Relaxed structures from a DFT study of an adlayer of SiF on Si-terminated NbSi2(10-12)

They can include metastable forms and reference structures, such as a clean host or a free molecule. Learned potentials proposed many of the starting structures, and made any amorphous part.

A slab (F20Nb27Si80), relaxed in rev-vdW-DF2 with the first 45 atoms held:
127
Lattice="14.3393 0 0 -4.658 10.7008 0 0 0 25" pbc="T T F"
Si 10.837 1.617 6
Si 6.56 2.243 6.037
Si -0.275 5.184 6
Si 9.787 5.81 6.037
Si 2.952 8.751 6
Si -1.325 9.377 6.037
Si 13.782 0.504 6.487
Si 2.67 4.071 6.487
Si 5.897 7.638 6.487
Nb 8.364 0.541 6.881
Si 4.105 1.081 6.863
Nb 11.592 4.108 6.881
Si 7.332 4.648 6.863
Nb 0.479 7.674 6.881
Si 10.559 8.215 6.863
Nb 0.284 2.986 7.313
Nb 3.511 6.553 7.313
Nb 6.738 10.12 7.313
Nb 1.702 0.082 7.744
Nb 4.929 3.648 7.744
Nb 8.156 7.215 7.744
Si 9.119 3.031 7.763
Si -1.993 6.598 7.763
Si 1.234 10.165 7.763
Si 12.238 1.901 8.138
Si 1.126 5.468 8.138
Si 4.353 9.035 8.138
Si 6.803 2.023 8.588
Si 2.526 2.649 8.626
Si 10.03 5.59 8.588
Si 5.753 6.216 8.626
Si -1.082 9.157 8.588
Si 8.981 9.783 8.626
Si 9.748 0.911 9.076
Si -1.364 4.478 9.076
Si 1.863 8.045 9.076
Nb 4.331 0.947 9.47
Si 0.071 1.487 9.451
Nb 7.558 4.514 9.47
Si 3.298 5.054 9.451
Nb 10.785 8.081 9.47
Si 6.525 8.621 9.451
Nb 10.589 3.393 9.901
Nb -0.523 6.96 9.901
Nb 2.704 10.526 9.901
Nb 11.997 0.505 10.335
Si 5.101 3.433 10.336
Si 8.3 7.002 10.323
Si -2.8 10.588 10.319
Nb 0.889 4.035 10.364
Nb 4.109 7.635 10.361
Si 8.211 2.293 10.688
Si 11.418 5.84 10.707
Si 0.354 9.402 10.698
Si 2.788 2.403 11.113
Si 9.217 9.556 11.148
Si 12.806 3.066 11.214
Si 5.926 5.973 11.18
Si 1.724 6.609 11.162
Si 4.948 10.197 11.178
Si -2.088 8.466 11.536
Si 5.753 1.286 11.647
Si 9.019 4.846 11.651
Nb 0.285 1.354 12.034
Si 10.42 1.86 12.129
Nb 3.494 4.912 12.089
Si -0.698 5.461 12.056
Si 2.514 9.07 12.068
Nb 6.717 8.564 12.23
Nb 3.36 0.171 12.455
Nb 9.743 7.339 12.466
Nb 6.576 3.805 12.557
Si 12.317 0.352 12.941
Nb 7.954 0.878 12.864
Si 1.202 3.661 12.98
Si 4.176 7.353 12.977
Nb 0.102 8.003 13
Nb 11.231 4.456 13.08
Si 7.471 6.22 13.054
Si 4.227 2.602 13.164
Si -3.646 9.847 13.284
Si -2.21 6.907 13.383
Si 8.903 3.236 13.509
Si 1.715 6.034 13.64
Si 0.961 10.398 13.835
Si -1.159 2.822 13.882
Si 5.525 10.442 13.867
Si 2.011 1.685 13.982
Si 8.394 8.676 14.26
Si 5.876 7.614 14.61
Si -1.756 9.068 14.585
Si 4.077 4.52 14.656
Si 2.411 8.161 14.671
Si 10.02 6.33 14.834
Si 7.007 2.412 14.89
Si 6.235 5.268 14.914
Si 3.253 10.291 14.984
Si 0.4 4.614 15.066
Si -1.994 5.176 15.276
Si 10.266 3.008 15.353
Si 9.627 10.291 15.354
Si -0.437 7.123 15.485
F 1.848 1.701 15.606
F 7.598 8.02 15.676
F 8.887 5.768 15.844
Si 10.973 0.799 15.86
Si 13.178 1.529 15.883
F 3.144 5.064 15.879
F 5.178 8.265 15.931
Si 4.813 0.368 15.985
Si 4.915 2.665 15.991
Si -2.733 7.516 16.124
F 2.561 7.556 16.163
F -1.34 10.262 16.16
F 7.929 2.554 16.257
F 6.673 5.02 16.449
F 0.893 4.053 16.48
F 3.416 10.602 16.545
F -4.077 9.677 16.74
F 10.107 3.72 16.782
F -1.93 4.664 16.817
F 0.257 7.038 16.937
F 10.539 0.351 17.342
F -0.768 2.073 17.343
F 0.856 10.455 17.287
F 4.786 3.147 17.521
F -2.828 7.507 17.719

A slab (F20Nb27Si80), relaxed in rev-vdW-DF2 with the first 45 atoms held:
127
Lattice="14.3393 0 0 -4.658 10.7008 0 0 0 25" pbc="T T F"
Si 10.837 1.617 6
Si 6.56 2.243 6.037
Si -0.275 5.184 6
Si 9.787 5.81 6.037
Si 2.952 8.751 6
Si -1.325 9.377 6.037
Si 13.782 0.504 6.487
Si 2.67 4.071 6.487
Si 5.897 7.638 6.487
Nb 8.364 0.541 6.881
Si 4.105 1.081 6.863
Nb 11.592 4.108 6.881
Si 7.332 4.648 6.863
Nb 0.479 7.674 6.881
Si 10.559 8.215 6.863
Nb 0.284 2.986 7.313
Nb 3.511 6.553 7.313
Nb 6.738 10.12 7.313
Nb 1.702 0.082 7.744
Nb 4.929 3.648 7.744
Nb 8.156 7.215 7.744
Si 9.119 3.031 7.763
Si -1.993 6.598 7.763
Si 1.234 10.165 7.763
Si 12.238 1.901 8.138
Si 1.126 5.468 8.138
Si 4.353 9.035 8.138
Si 6.803 2.023 8.588
Si 2.526 2.649 8.626
Si 10.03 5.59 8.588
Si 5.753 6.216 8.626
Si -1.082 9.157 8.588
Si 8.981 9.783 8.626
Si 9.748 0.911 9.076
Si -1.364 4.478 9.076
Si 1.863 8.045 9.076
Nb 4.331 0.947 9.47
Si 0.071 1.487 9.451
Nb 7.558 4.514 9.47
Si 3.298 5.054 9.451
Nb 10.785 8.081 9.47
Si 6.525 8.621 9.451
Nb 10.589 3.393 9.901
Nb -0.523 6.96 9.901
Nb 2.704 10.526 9.901
Nb 11.997 0.5 10.324
Si 5.095 3.433 10.323
Si 8.292 7.023 10.336
Nb 4.099 7.637 10.299
Si -2.807 10.575 10.308
Nb 0.892 4.048 10.358
Si 8.239 2.283 10.683
Si 11.438 5.84 10.72
Si 0.364 9.397 10.762
Si 2.789 2.417 11.095
Si 12.824 3.086 11.222
Si 5.936 6 11.218
Si 1.722 6.623 11.229
Si 9.218 9.561 11.168
Si 4.942 10.175 11.196
Si 5.813 1.278 11.579
Si 9.006 4.888 11.639
Si -2.075 8.456 11.556
Nb 0.314 1.362 12.027
Si 10.42 1.882 12.129
Nb 3.517 4.923 12.08
Si -0.682 5.48 12.082
Si 2.51 9.063 12.191
Nb 6.723 8.568 12.266
Nb 3.342 0.192 12.402
Nb 6.572 3.774 12.422
Nb 9.743 7.333 12.475
Si 4.319 7.39 12.815
Si 12.33 0.38 12.91
Nb 8.011 0.893 12.884
Si 1.184 3.753 12.944
Nb 0.082 7.98 13.047
Nb 11.212 4.418 13.065
Si 4.249 2.625 13.168
Si 7.432 6.18 13.152
Si -3.621 9.834 13.28
Si -2.222 6.918 13.419
Si 8.855 3.306 13.536
Si 13.119 2.725 13.812
Si 5.571 0.495 13.919
Si 2.082 6.313 13.887
Si 5.572 10.548 13.922
Si 2.04 1.744 13.951
Si 8.444 8.617 14.327
Si 4.192 4.518 14.67
Si -1.708 9.326 14.72
Si 10.038 6.286 14.834
Si 5.625 8.161 14.837
Si 0.531 4.813 14.955
Si 3.354 10.166 14.983
Si 7.514 2.325 15.137
Si 6.084 5.775 15.124
Si 1.218 9.159 15.07
Si -1.917 5.151 15.206
Si 10.363 3.137 15.335
Si 9.625 10.368 15.31
Si 5.25 2.418 15.432
Si 3.313 7.682 15.358
Si -0.466 7.097 15.486
F 1.865 1.801 15.559
F 8.883 5.542 15.71
F 8.21 7.886 15.808
Si 10.999 0.932 15.931
Si 13.219 1.602 15.915
F -1.376 10.343 15.948
F 3.25 4.597 16.004
Si -2.7 7.522 16.106
F 0.824 4.052 16.329
F 5.981 8.721 16.344
F 6.536 5.389 16.616
F 3.574 10.453 16.556
F 8.068 2.322 16.664
F -1.855 4.617 16.738
F 0.905 9.292 16.657
F -4.085 9.747 16.686
F 4.584 2.018 16.833
F 10.178 3.771 16.799
F 0.466 6.774 16.787
F 3.333 7.446 16.945
F 10.519 0.65 17.433
F -0.672 2.121 17.361
F -2.899 7.516 17.693

A slab (F20Nb27Si80), relaxed in rev-vdW-DF2 with the first 45 atoms held:
127
Lattice="14.3393 0 0 -4.658 10.7008 0 0 0 25" pbc="T T F"
Si 10.837 1.617 6
Si 6.56 2.243 6.037
Si -0.275 5.184 6
Si 9.787 5.81 6.037
Si 2.952 8.751 6
Si -1.325 9.377 6.037
Si 13.782 0.504 6.487
Si 2.67 4.071 6.487
Si 5.897 7.638 6.487
Nb 8.364 0.541 6.881
Si 4.105 1.081 6.863
Nb 11.592 4.108 6.881
Si 7.332 4.648 6.863
Nb 0.479 7.674 6.881
Si 10.559 8.215 6.863
Nb 0.284 2.986 7.313
Nb 3.511 6.553 7.313
Nb 6.738 10.12 7.313
Nb 1.702 0.082 7.744
Nb 4.929 3.648 7.744
Nb 8.156 7.215 7.744
Si 9.119 3.031 7.763
Si -1.993 6.598 7.763
Si 1.234 10.165 7.763
Si 12.238 1.901 8.138
Si 1.126 5.468 8.138
Si 4.353 9.035 8.138
Si 6.803 2.023 8.588
Si 2.526 2.649 8.626
Si 10.03 5.59 8.588
Si 5.753 6.216 8.626
Si -1.082 9.157 8.588
Si 8.981 9.783 8.626
Si 9.748 0.911 9.076
Si -1.364 4.478 9.076
Si 1.863 8.045 9.076
Nb 4.331 0.947 9.47
Si 0.071 1.487 9.451
Nb 7.558 4.514 9.47
Si 3.298 5.054 9.451
Nb 10.785 8.081 9.47
Si 6.525 8.621 9.451
Nb 10.589 3.393 9.901
Nb -0.523 6.96 9.901
Nb 2.704 10.526 9.901
Nb 11.996 0.502 10.328
Si 5.103 3.434 10.343
Si 8.302 7.014 10.332
Nb 4.11 7.62 10.278
Si -2.803 10.59 10.322
Nb 0.9 4.046 10.374
Si 8.202 2.285 10.701
Si 11.434 5.833 10.707
Si 0.369 9.41 10.678
Si 2.795 2.425 11.121
Si 12.816 3.085 11.223
Si 5.932 5.981 11.207
Si 1.729 6.602 11.207
Si 9.212 9.562 11.16
Si 4.943 10.171 11.18
Si -2.099 8.463 11.527
Si 5.766 1.271 11.675
Si 9.01 4.859 11.657
Nb 0.291 1.364 12.037
Si 10.412 1.821 12.097
Nb 3.517 4.933 12.127
Si -0.686 5.455 12.053
Si 2.537 9.019 12.148
Nb 6.723 8.563 12.267
Nb 3.357 0.181 12.454
Nb 6.589 3.797 12.532
Nb 9.757 7.33 12.465
Si 4.286 7.406 12.799
Si 12.283 0.351 12.942
Nb 7.962 0.848 12.894
Nb 0.06 8.032 12.883
Si 1.191 3.781 12.97
Nb 11.238 4.425 13.06
Si 7.466 6.224 13.107
Si 4.245 2.601 13.165
Si -3.674 9.842 13.269
Si -2.194 6.889 13.362
Si 8.921 3.214 13.466
Si 13.042 2.675 13.838
Si 1.997 1.739 13.949
Si 2.051 6.505 13.906
Si 0.971 10.322 13.868
Si 5.489 10.415 13.91
Si 8.444 8.597 14.327
Si -1.752 9.083 14.533
Si 5.699 7.794 14.739
Si 4.088 4.448 14.751
Si 10.074 6.24 14.84
Si 7.034 2.419 14.871
Si 6.207 5.352 14.94
Si 0.569 4.872 14.958
Si 3.174 10.104 14.99
Si -1.839 5.217 15.211
Si 10.371 2.995 15.307
Si 9.616 10.347 15.329
Si -0.256 7.255 15.37
Si 3.325 7.795 15.392
F 1.857 1.775 15.572
F 8.979 5.451 15.738
F 8.291 7.816 15.794
Si 10.956 0.768 15.893
Si 13.148 1.547 15.93
Si 4.813 0.333 16.008
F 3.193 4.927 16.043
Si -2.613 7.473 16.049
Si 5.001 2.627 16.061
F -1.378 10.305 16.118
F 8.007 2.716 16.182
F 6.001 8.428 16.227
F 0.858 4.095 16.333
F 7.923 0.035 16.477
F 6.658 5.19 16.477
F 0.633 7.404 16.713
F -4.04 9.725 16.678
F 10.322 3.616 16.787
F -1.797 4.728 16.758
F 3.341 7.58 16.983
F 0.778 10.379 17.328
F 10.399 0.431 17.359
F -0.748 2.128 17.356
F 4.988 3.109 17.595
F -2.699 7.552 17.644

A slab (F20Nb27Si80), relaxed in rev-vdW-DF2 with the first 45 atoms held:
127
Lattice="14.3393 0 0 -4.658 10.7008 0 0 0 25" pbc="T T F"
Si 10.837 1.617 6
Si 6.56 2.243 6.037
Si -0.275 5.184 6
Si 9.787 5.81 6.037
Si 2.952 8.751 6
Si -1.325 9.377 6.037
Si 13.782 0.504 6.487
Si 2.67 4.071 6.487
Si 5.897 7.638 6.487
Nb 8.364 0.541 6.881
Si 4.105 1.081 6.863
Nb 11.592 4.108 6.881
Si 7.332 4.648 6.863
Nb 0.479 7.674 6.881
Si 10.559 8.215 6.863
Nb 0.284 2.986 7.313
Nb 3.511 6.553 7.313
Nb 6.738 10.12 7.313
Nb 1.702 0.082 7.744
Nb 4.929 3.648 7.744
Nb 8.156 7.215 7.744
Si 9.119 3.031 7.763
Si -1.993 6.598 7.763
Si 1.234 10.165 7.763
Si 12.238 1.901 8.138
Si 1.126 5.468 8.138
Si 4.353 9.035 8.138
Si 6.803 2.023 8.588
Si 2.526 2.649 8.626
Si 10.03 5.59 8.588
Si 5.753 6.216 8.626
Si -1.082 9.157 8.588
Si 8.981 9.783 8.626
Si 9.748 0.911 9.076
Si -1.364 4.478 9.076
Si 1.863 8.045 9.076
Nb 4.331 0.947 9.47
Si 0.071 1.487 9.451
Nb 7.558 4.514 9.47
Si 3.298 5.054 9.451
Nb 10.785 8.081 9.47
Si 6.525 8.621 9.451
Nb 10.589 3.393 9.901
Nb -0.523 6.96 9.901
Nb 2.704 10.526 9.901
Nb 11.994 0.511 10.335
Si 5.102 3.428 10.335
Nb 0.89 4.034 10.332
Nb 4.114 7.611 10.269
Si -2.803 10.602 10.323
Si 8.303 7.015 10.358
Si 8.2 2.283 10.72
Si 11.427 5.835 10.739
Si 0.367 9.404 10.676
Si 2.801 2.434 11.116
Si 9.223 9.586 11.144
Si 1.733 6.581 11.196
Si 4.952 10.163 11.188
Si 12.823 3.08 11.324
Si 5.973 5.999 11.259
Si -2.111 8.498 11.58
Si 5.774 1.232 11.652
Si 8.971 4.87 11.722
Nb 0.344 1.345 11.977
Si 10.293 1.936 12.111
Nb 3.531 4.898 12.135
Si -0.723 5.436 12.083
Si 2.52 8.985 12.125
Nb 6.741 8.575 12.288
Nb 3.349 0.243 12.479
Nb 6.64 3.749 12.451
Nb 9.745 7.388 12.531
Si 4.298 7.374 12.775
Nb 0.084 7.957 12.813
Si 12.096 0.434 12.897
Nb 7.986 0.793 12.892
Si 1.173 3.908 12.902
Nb 11.18 4.451 13.027
Si 4.338 2.6 13.203
Si 7.433 6.268 13.279
Si -3.555 9.778 13.266
Si -2.204 6.95 13.408
Si 0.892 10.228 13.821
Si 1.939 1.878 13.924
Si 2.122 6.512 13.876
Si 8.983 3.111 13.953
Si 5.427 10.323 14.159
Si 8.645 9.115 14.272
Si 13.847 0.802 14.399
Si 6.731 2.286 14.555
Si 12.093 2.513 14.589
Si 4.087 4.529 14.739
Si 5.71 7.831 14.703
Si 0.427 5.044 14.841
Si 6.363 4.907 14.878
Si 10.067 6.29 14.902
Si 2.985 9.993 14.985
Si -1.973 5.257 15.233
Si -0.357 7.441 15.337
Si 3.42 7.731 15.44
F 1.954 2.144 15.529
Si -2.345 9.816 15.451
Si 4.435 0.105 15.858
F 8.682 8.785 15.859
Si 4.859 2.408 15.959
F 8.955 6.006 16.034
F 3.202 4.823 16.079
Si -2.597 7.538 16.133
F 6.447 7.718 16.148
F 0.696 4.279 16.237
Si 10.427 0.433 16.432
Si 9.137 2.505 16.364
F 6.841 4.852 16.41
F 2.897 10.657 16.472
F 0.651 7.453 16.618
F -3.274 10.47 16.611
F -1.945 4.73 16.769
Si 12.258 1.745 16.949
F 9.943 3.74 16.994
F 3.404 7.515 17.029
F 13.766 1.302 17.231
F 7.854 2.413 17.324
F 0.287 10.183 17.261
F 4.891 2.913 17.478
F 5.296 10.049 17.526
F -2.83 7.546 17.723
F 11.913 2.577 18.265

A slab (F21Nb27Si81), relaxed in rev-vdW-DF2 with the first 45 atoms held:
129
Lattice="14.3393 0 0 -4.658 10.7008 0 0 0 25" pbc="T T F"
Si 10.837 1.617 6
Si 6.56 2.243 6.037
Si -0.275 5.184 6
Si 9.787 5.81 6.037
Si 2.952 8.751 6
Si -1.325 9.377 6.037
Si 13.782 0.504 6.487
Si 2.67 4.071 6.487
Si 5.897 7.638 6.487
Nb 8.364 0.541 6.881
Si 4.105 1.081 6.863
Nb 11.592 4.108 6.881
Si 7.332 4.648 6.863
Nb 0.479 7.674 6.881
Si 10.559 8.215 6.863
Nb 0.284 2.986 7.313
Nb 3.511 6.553 7.313
Nb 6.738 10.12 7.313
Nb 1.702 0.082 7.744
Nb 4.929 3.648 7.744
Nb 8.156 7.215 7.744
Si 9.119 3.031 7.763
Si -1.993 6.598 7.763
Si 1.234 10.165 7.763
Si 12.238 1.901 8.138
Si 1.126 5.468 8.138
Si 4.353 9.035 8.138
Si 6.803 2.023 8.588
Si 2.526 2.649 8.626
Si 10.03 5.59 8.588
Si 5.753 6.216 8.626
Si -1.082 9.157 8.588
Si 8.981 9.783 8.626
Si 9.748 0.911 9.076
Si -1.364 4.478 9.076
Si 1.863 8.045 9.076
Nb 4.331 0.947 9.47
Si 0.071 1.487 9.451
Nb 7.558 4.514 9.47
Si 3.298 5.054 9.451
Nb 10.785 8.081 9.47
Si 6.525 8.621 9.451
Nb 10.589 3.393 9.901
Nb -0.523 6.96 9.901
Nb 2.704 10.526 9.901
Nb 11.991 0.499 10.337
Si 5.106 3.433 10.326
Nb 0.886 4.042 10.332
Si 8.306 6.982 10.32
Nb 4.098 7.623 10.331
Si -2.779 10.583 10.323
Si 11.427 5.832 10.691
Si 8.194 2.284 10.785
Si 0.326 9.385 10.765
Si 12.806 3.012 11.138
Si 6.012 6.033 11.143
Si 9.22 9.603 11.077
Si 2.787 2.412 11.153
Si 1.706 6.575 11.207
Si 4.942 10.166 11.214
Si 5.796 1.236 11.62
Si 8.994 4.808 11.647
Si -2.085 8.441 11.595
Nb 0.33 1.401 12.059
Nb 3.564 4.916 12.129
Si -0.759 5.504 12.097
Si 2.502 9.025 12.144
Si 10.286 1.972 12.151
Nb 6.793 8.535 12.196
Nb 9.839 7.42 12.341
Nb 3.315 0.199 12.541
Nb 6.589 3.849 12.476
Si 12.021 0.38 12.926
Si 0.918 3.944 12.929
Nb 11.204 4.441 12.93
Si 4.271 7.434 12.888
Nb 7.973 0.772 13.02
Nb 0.017 7.975 13.148
Si -3.702 9.82 13.088
Si 4.391 2.659 13.153
Si 7.559 6.241 13.164
Si -1.147 3.007 13.644
Si -2.246 6.776 13.59
Si 2.203 6.638 13.772
Si 1.068 10.284 13.799
Si 5.404 10.128 13.889
Si 5.307 5.345 14.117
Si 1.862 1.647 14.168
Si 8.667 8.945 14.165
Si 2.7 3.863 14.42
Si 9.679 5.952 14.368
Si 6.511 2.249 14.491
Si 9.603 2.598 14.465
Si 13.663 0.674 14.564
Si 6.041 7.562 14.658
Si -1.974 9.082 14.704
Si 8.063 4.325 14.815
Si 4.32 1.067 14.909
Si 12.197 4.647 15.36
Si -0.427 6.414 15.522
F 4.962 4.896 15.643
Si 2.999 10.424 15.558
F 1.538 1.127 15.714
F 4.785 7.714 15.749
Si 1.304 8.688 15.675
F 7.181 7.729 15.85
Si 10.232 8.462 15.825
F 6.471 2.723 16.039
F 2.635 4.235 15.997
F 9.901 6.7 16.036
Si -0.844 2.722 16.088
Si 1.848 6.479 16.107
F -1.53 9.838 16.083
F 7.615 4.905 16.258
Si 5.171 10.174 16.274
F 4.014 1.552 16.402
Si 10.08 1.768 16.633
F 11.299 4.795 16.73
F -1.255 7.156 16.747
F 6.944 0.488 16.813
F 0.518 3.238 16.78
F 0.623 9.199 17.049
F 10.147 8.857 17.365
F 2.605 6.28 17.502
F 8.934 2.403 17.581
F 5.704 9.37 17.559
Si 12.111 1.903 17.774
F 12.621 0.473 18.281
F 12.133 2.888 19.027

A slab (F21Nb27Si81), relaxed in rev-vdW-DF2 with the first 45 atoms held:
129
Lattice="14.3393 0 0 -4.658 10.7008 0 0 0 25" pbc="T T F"
Si 10.837 1.617 6
Si 6.56 2.243 6.037
Si -0.275 5.184 6
Si 9.787 5.81 6.037
Si 2.952 8.751 6
Si -1.325 9.377 6.037
Si 13.782 0.504 6.487
Si 2.67 4.071 6.487
Si 5.897 7.638 6.487
Nb 8.364 0.541 6.881
Si 4.105 1.081 6.863
Nb 11.592 4.108 6.881
Si 7.332 4.648 6.863
Nb 0.479 7.674 6.881
Si 10.559 8.215 6.863
Nb 0.284 2.986 7.313
Nb 3.511 6.553 7.313
Nb 6.738 10.12 7.313
Nb 1.702 0.082 7.744
Nb 4.929 3.648 7.744
Nb 8.156 7.215 7.744
Si 9.119 3.031 7.763
Si -1.993 6.598 7.763
Si 1.234 10.165 7.763
Si 12.238 1.901 8.138
Si 1.126 5.468 8.138
Si 4.353 9.035 8.138
Si 6.803 2.023 8.588
Si 2.526 2.649 8.626
Si 10.03 5.59 8.588
Si 5.753 6.216 8.626
Si -1.082 9.157 8.588
Si 8.981 9.783 8.626
Si 9.748 0.911 9.076
Si -1.364 4.478 9.076
Si 1.863 8.045 9.076
Nb 4.331 0.947 9.47
Si 0.071 1.487 9.451
Nb 7.558 4.514 9.47
Si 3.298 5.054 9.451
Nb 10.785 8.081 9.47
Si 6.525 8.621 9.451
Nb 10.589 3.393 9.901
Nb -0.523 6.96 9.901
Nb 2.704 10.526 9.901
Nb 11.986 0.497 10.286
Si 5.105 3.436 10.327
Nb 0.88 4.049 10.31
Si 8.322 6.97 10.327
Nb 4.1 7.614 10.317
Si -2.789 10.567 10.326
Si 11.402 5.846 10.748
Si 8.222 2.287 10.789
Si 0.311 9.393 10.751
Si 2.771 2.426 11.126
Si 6.018 6.015 11.122
Si 9.19 9.578 11.108
Si 12.817 3.045 11.174
Si 1.689 6.568 11.194
Si 4.939 10.161 11.187
Si 5.817 1.254 11.603
Si -2.103 8.413 11.636
Si 9.018 4.786 11.685
Nb 6.755 8.504 12.036
Nb 0.311 1.377 12.07
Nb 3.532 4.917 12.12
Si 2.5 9.02 12.114
Si 10.368 1.933 12.153
Si -0.795 5.51 12.182
Nb 9.784 7.433 12.42
Nb 3.35 0.24 12.511
Nb 6.588 3.841 12.491
Si 12.082 0.241 12.804
Si 0.91 3.948 12.865
Si 4.23 7.416 12.865
Nb 8.01 0.76 13.022
Si 4.373 2.673 13.128
Nb 11.225 4.39 13.065
Si -3.646 9.805 13.121
Si 7.525 6.272 13.165
Nb 0.05 7.947 13.196
Si -1.072 2.837 13.833
Si 2.227 6.619 13.786
Si 5.476 10.118 13.834
Si 1.103 10.304 13.753
Si -2.363 6.916 13.995
Si 1.831 1.708 14.142
Si 5.253 5.332 14.073
Si 2.675 3.89 14.411
Si 9.6 5.882 14.384
Si 5.978 7.62 14.411
Si 13.587 0.523 14.497
Si 6.493 2.21 14.484
Si 9.471 2.574 14.483
Si -1.738 9.304 14.487
Si 9.082 8.851 14.676
Si 7.935 4.318 14.827
Si 4.316 1.081 14.856
Si -0.173 6.383 15.532
Si 3.087 10.376 15.528
Si 11.445 3.938 15.576
F 4.877 4.953 15.61
F 7.74 8.431 15.626
Si 1.29 8.739 15.611
F 1.346 1.256 15.658
Si -0.545 4.015 15.774
F 5.359 7.661 15.936
F 2.551 4.192 16.01
Si 10.761 7.895 15.967
F 6.437 2.644 16.051
F 9.629 6.444 16.099
Si 2.074 6.617 16.122
F -1.83 9.673 16.087
F 7.432 4.917 16.246
Si 5.289 10.064 16.232
F 3.924 1.405 16.373
Si 10.062 1.664 16.629
F 7.084 0.424 16.823
F -1.059 6.886 16.825
F 10.663 4.47 16.916
F 0.516 9.293 16.92
F 0.24 3.581 17.131
F 13.281 1.091 17.442
Si 12.196 2.258 17.383
F 2.969 6.416 17.43
F -3.387 8.015 17.541
F 5.928 9.467 17.584
F 9.024 2.249 17.712
F 12.275 3.039 18.761

A slab (F21Nb27Si81), relaxed in rev-vdW-DF2 with the first 45 atoms held:
129
Lattice="14.3393 0 0 -4.658 10.7008 0 0 0 25" pbc="T T F"
Si 10.837 1.617 6
Si 6.56 2.243 6.037
Si -0.275 5.184 6
Si 9.787 5.81 6.037
Si 2.952 8.751 6
Si -1.325 9.377 6.037
Si 13.782 0.504 6.487
Si 2.67 4.071 6.487
Si 5.897 7.638 6.487
Nb 8.364 0.541 6.881
Si 4.105 1.081 6.863
Nb 11.592 4.108 6.881
Si 7.332 4.648 6.863
Nb 0.479 7.674 6.881
Si 10.559 8.215 6.863
Nb 0.284 2.986 7.313
Nb 3.511 6.553 7.313
Nb 6.738 10.12 7.313
Nb 1.702 0.082 7.744
Nb 4.929 3.648 7.744
Nb 8.156 7.215 7.744
Si 9.119 3.031 7.763
Si -1.993 6.598 7.763
Si 1.234 10.165 7.763
Si 12.238 1.901 8.138
Si 1.126 5.468 8.138
Si 4.353 9.035 8.138
Si 6.803 2.023 8.588
Si 2.526 2.649 8.626
Si 10.03 5.59 8.588
Si 5.753 6.216 8.626
Si -1.082 9.157 8.588
Si 8.981 9.783 8.626
Si 9.748 0.911 9.076
Si -1.364 4.478 9.076
Si 1.863 8.045 9.076
Nb 4.331 0.947 9.47
Si 0.071 1.487 9.451
Nb 7.558 4.514 9.47
Si 3.298 5.054 9.451
Nb 10.785 8.081 9.47
Si 6.525 8.621 9.451
Nb 10.589 3.393 9.901
Nb -0.523 6.96 9.901
Nb 2.704 10.526 9.901
Nb 11.989 0.505 10.338
Si 5.098 3.43 10.347
Nb 0.881 4.044 10.267
Si 8.317 6.974 10.328
Nb 4.111 7.618 10.32
Si -2.792 10.571 10.331
Si 11.431 5.845 10.695
Si 0.341 9.406 10.742
Si 8.193 2.275 10.815
Si 2.753 2.415 11.149
Si 6.035 6.015 11.133
Si 9.204 9.584 11.124
Si 12.831 3.022 11.161
Si 1.709 6.597 11.165
Si 4.936 10.163 11.217
Si -2.099 8.419 11.579
Si 5.784 1.227 11.659
Si 8.989 4.778 11.657
Nb 0.325 1.364 12.123
Si 10.332 1.94 12.117
Si -0.788 5.516 12.105
Nb 6.78 8.504 12.056
Nb 3.46 4.908 12.244
Si 2.519 9.03 12.178
Nb 9.816 7.386 12.412
Nb 3.334 0.217 12.538
Nb 6.59 3.808 12.503
Si 0.979 3.953 12.749
Si 12.023 0.26 12.911
Nb 11.254 4.438 12.884
Si 4.295 7.395 12.862
Nb 0.03 7.948 13.005
Nb 7.989 0.79 13.087
Si -3.629 9.771 13.143
Si 4.316 2.695 13.152
Si 7.514 6.227 13.216
Si 2.244 6.794 13.819
Si -2.297 6.902 13.81
Si -0.987 3.121 13.875
Si 5.393 10.042 13.863
Si 1.089 10.212 13.901
Si 5.338 5.318 14.122
Si 1.838 1.78 14.18
Si 9.91 2.474 14.428
Si 9.622 5.791 14.377
Si 13.705 0.413 14.473
Si 6.329 2.234 14.507
Si 6.058 7.677 14.475
Si 8.885 8.738 14.452
Si -1.654 9.246 14.547
Si 2.537 4.034 14.666
Si 8.197 4.029 14.735
Si 4.22 1.059 14.867
Si -2.092 4.919 15.141
Si 0.332 4.381 15.55
Si -0.053 6.795 15.452
F 7.588 8.153 15.566
F 1.505 1.146 15.683
F 5.243 5.107 15.709
Si 10.716 8.068 15.736
Si 8.06 0.435 15.852
F 5.198 7.668 15.871
F 9.811 6.295 16.035
F 6.1 2.63 16.061
Si 2.13 7.286 16.119
F -1.301 9.638 16.099
F 3.162 4.007 16.161
Si 1.694 9.614 16.207
F 7.823 4.397 16.267
Si 5.462 10.214 16.281
F 3.919 1.366 16.401
Si 10.987 1.685 16.415
Si 13.177 0.947 16.702
F 11.817 4.629 16.662
F -1.016 7.091 16.747
F 8.04 1.555 17.042
F 0.327 4.23 17.153
F -3.406 8.22 17.307
F 2.936 6.736 17.388
F 8.492 10.207 17.419
F -0.192 1.801 17.619
F 5.784 9.4 17.628
F 0.867 9.845 17.565
F 10.473 2.501 17.701
